Relaxed point defects in Pb2GaTaO6 (R3)

Each is one defect in a periodic cell, named by the atoms that it adds and removes. Nearby atoms may have rearranged, and its site needn't be the most stable one. Unless it was free, the lattice is the bulk crystal's, which may come from another functional.

Tl in place of one Pb atom (Ga6O36Pb11Ta6Tl, charge -1), loosely relaxed in r2SCAN:
60
Lattice="5.6224 -6.4922 -4.613 -2.8112 8.1153 -4.613 5.6224 6.4922 4.613" pbc="T T T"
Ga 2.821 1.623 -9.114
Ta 2.852 4.859 -6.806
O 4.219 -0.892 -5.757
O 5.593 1.59 -5.663
O 1.389 4.047 -5.748
O 4.211 4.092 -5.673
Pb 2.826 1.632 -5.455
Pb -0.001 6.439 -5.492
Pb 5.622 6.495 -5.458
Ga 2.811 -1.621 -4.495
Ga -0.002 3.242 -4.495
Ga 5.62 3.245 -4.498
Ga 2.806 8.119 -4.497
O 6.954 -2.39 -3.456
O 2.865 0.046 -3.468
O 1.428 2.394 -3.462
O 4.232 7.23 -3.473
O 6.981 7.299 -3.471
O 5.554 -4.84 -3.444
O 4.221 -2.476 -3.445
O 4.166 2.45 -3.444
O 7.024 2.384 -3.424
O 0.025 4.891 -3.446
O 5.668 4.895 -3.427
O -1.419 7.214 -3.435
O 1.407 7.234 -3.437
Tl -0.002 9.735 -3.36
Pb 5.594 0.004 -3.211
Pb 2.792 4.914 -3.233
Pb 8.448 4.881 -3.239
Pb 5.676 9.797 -3.214
Ta 2.807 1.633 -2.194
Ta 8.429 1.62 -2.199
Ta -0.006 6.522 -2.195
Ta 5.625 6.5 -2.2
Ta 2.786 11.328 -2.196
O 1.386 0.766 -1.163
O 4.277 0.825 -1.164
O 9.875 0.802 -1.164
O 2.788 3.289 -1.151
O 5.587 8.158 -1.153
O 5.576 -1.593 -1.148
O 7.036 0.748 -1.138
O 8.393 3.252 -1.116
O 1.435 5.668 -1.142
O 4.206 5.66 -1.143
O 7.066 5.701 -1.134
O 1.451 10.537 -1.051
O 4.28 10.599 -1.144
Pb -0.011 3.299 -0.863
Pb 5.631 3.263 -0.868
Pb 2.8 8.107 -0.846
Ga 2.806 4.865 0.113
O 2.833 6.538 1.136
O 4.147 8.958 1.145
O 5.702 1.661 1.161
O 4.28 4.1 1.166
O 6.99 4.086 1.169
Pb 5.62 6.429 1.419
O 5.613 4.897 3.471

Tl in place of one Pb atom (Ga6O36Pb11Ta6Tl, charge +1), loosely relaxed in r2SCAN:
60
Lattice="5.6224 -6.4922 -4.613 -2.8112 8.1153 -4.613 5.6224 6.4922 4.613" pbc="T T T"
Ga 2.808 1.618 -9.196
O 3.003 3.21 -7.925
Ta 2.866 4.883 -6.874
Tl 2.825 1.615 -6.008
O 4.389 -1.027 -5.614
O 5.133 1.599 -5.607
O 1.677 3.616 -5.613
O 4.316 4.298 -5.596
O 2.568 6.396 -5.586
Ga 2.828 -1.599 -4.58
Ga 5.605 3.262 -4.571
Ga 2.789 8.102 -4.569
Pb 5.575 0.045 -3.566
Pb 2.819 4.804 -3.567
Pb 8.405 4.845 -3.521
O 6.934 2.293 -3.406
O 0.163 4.867 -3.403
O 4.135 7.196 -3.35
O 2.941 9.734 -3.356
O 4.109 -2.607 -3.264
O 6.964 -2.299 -3.33
O 3 -0.024 -3.289
O 1.296 2.321 -3.286
O 4.161 2.604 -3.283
O 5.839 4.868 -3.277
O -1.553 7.161 -3.28
O 1.308 7.479 -3.276
O 6.961 7.505 -3.33
Ta 2.792 1.64 -2.254
Ta 8.39 1.623 -2.266
Ta 0.002 6.42 -2.271
Ta 5.593 6.537 -2.273
Ta 2.832 11.366 -2.263
Pb 2.798 -1.561 -1.238
Pb 8.495 -1.627 -1.229
Pb -0.063 3.157 -1.198
Pb 5.546 3.202 -1.176
Pb 2.83 8.163 -1.189
O 8.268 3.256 -1.061
O 4.315 10.672 -1.086
O 1.497 0.705 -1.004
O 7.088 0.703 -1.049
O 4.246 0.932 -1.002
O 9.874 0.966 -1.026
O 2.703 3.236 -1.002
O 4.405 5.543 -1.002
O 1.468 5.896 -1.019
O 7.288 6.128 -1.031
O 5.375 8.076 -1.015
O 1.506 10.421 -1.036
O 2.684 12.955 -1.023
Ga 2.82 4.89 0.039
Ga 5.625 9.7 0.025
Pb 2.846 1.609 1.076
Pb 8.427 1.649 1.071
Pb 5.603 6.505 1.067
O 6.953 4.223 1.222
O 4.13 3.97 1.306
O 2.968 6.478 1.275
O 4.16 9.065 1.291

Tl in place of one Pb atom (Ga6O36Pb11Ta6Tl, atomic moments summing to 0.9 μB), loosely relaxed in r2SCAN:
60
Lattice="5.6224 -6.4922 -4.613 -2.8112 8.1153 -4.613 5.6224 6.4922 4.613" pbc="T T T"
Ga 2.813 1.615 -9.1
Ta 2.826 4.878 -6.796
O 4.243 -0.904 -5.73
O 5.54 1.624 -5.69
O 1.436 3.964 -5.743
O 4.277 4.127 -5.711
O 2.721 6.511 -5.717
Pb 2.792 1.636 -5.483
Pb 0.015 6.497 -5.464
Pb 5.634 6.486 -5.483
Ga 2.81 -1.628 -4.481
Ga -0.002 3.246 -4.484
Ga 5.619 3.244 -4.491
Ga 2.816 8.121 -4.483
O 5.758 -4.837 -3.446
O 4.187 -2.545 -3.423
O 6.933 -2.333 -3.432
O 2.89 0.031 -3.432
O 1.393 2.344 -3.435
O 7.01 2.344 -3.421
O 4.145 2.495 -3.425
O 0.117 4.909 -3.44
O 5.712 4.897 -3.424
O -1.441 7.185 -3.431
O 4.196 7.214 -3.42
O 1.317 7.41 -3.434
O 6.957 7.367 -3.428
O 2.95 9.77 -3.431
Tl -0.004 9.745 -3.253
Pb 5.65 0.029 -3.222
Pb 2.792 4.857 -3.201
Pb 8.408 4.869 -3.214
Pb 5.63 9.746 -3.21
Ta 2.817 1.62 -2.186
Ta 8.443 1.623 -2.184
Ta -0.022 6.5 -2.182
Ta 5.617 6.493 -2.187
Ta 2.808 11.338 -2.18
O 1.42 0.724 -1.132
O 7.047 0.723 -1.126
O 4.283 0.871 -1.123
O 9.898 0.874 -1.107
O 2.716 3.277 -1.127
O 8.342 3.267 -1.109
O 4.245 5.598 -1.104
O 7.093 5.74 -1.122
O 1.478 5.752 -1.137
O 5.545 8.137 -1.111
O 1.45 10.467 -1.078
O 4.289 10.615 -1.12
O 2.714 13.007 -1.13
Pb 0.006 3.23 -0.854
Pb 5.629 3.249 -0.851
Pb 2.791 8.099 -0.87
Ga 2.804 4.866 0.128
O 4.167 3.926 1.182
O 6.935 4.137 1.179
O 2.895 6.521 1.184
O 4.146 8.994 1.189
Pb 5.654 6.479 1.403
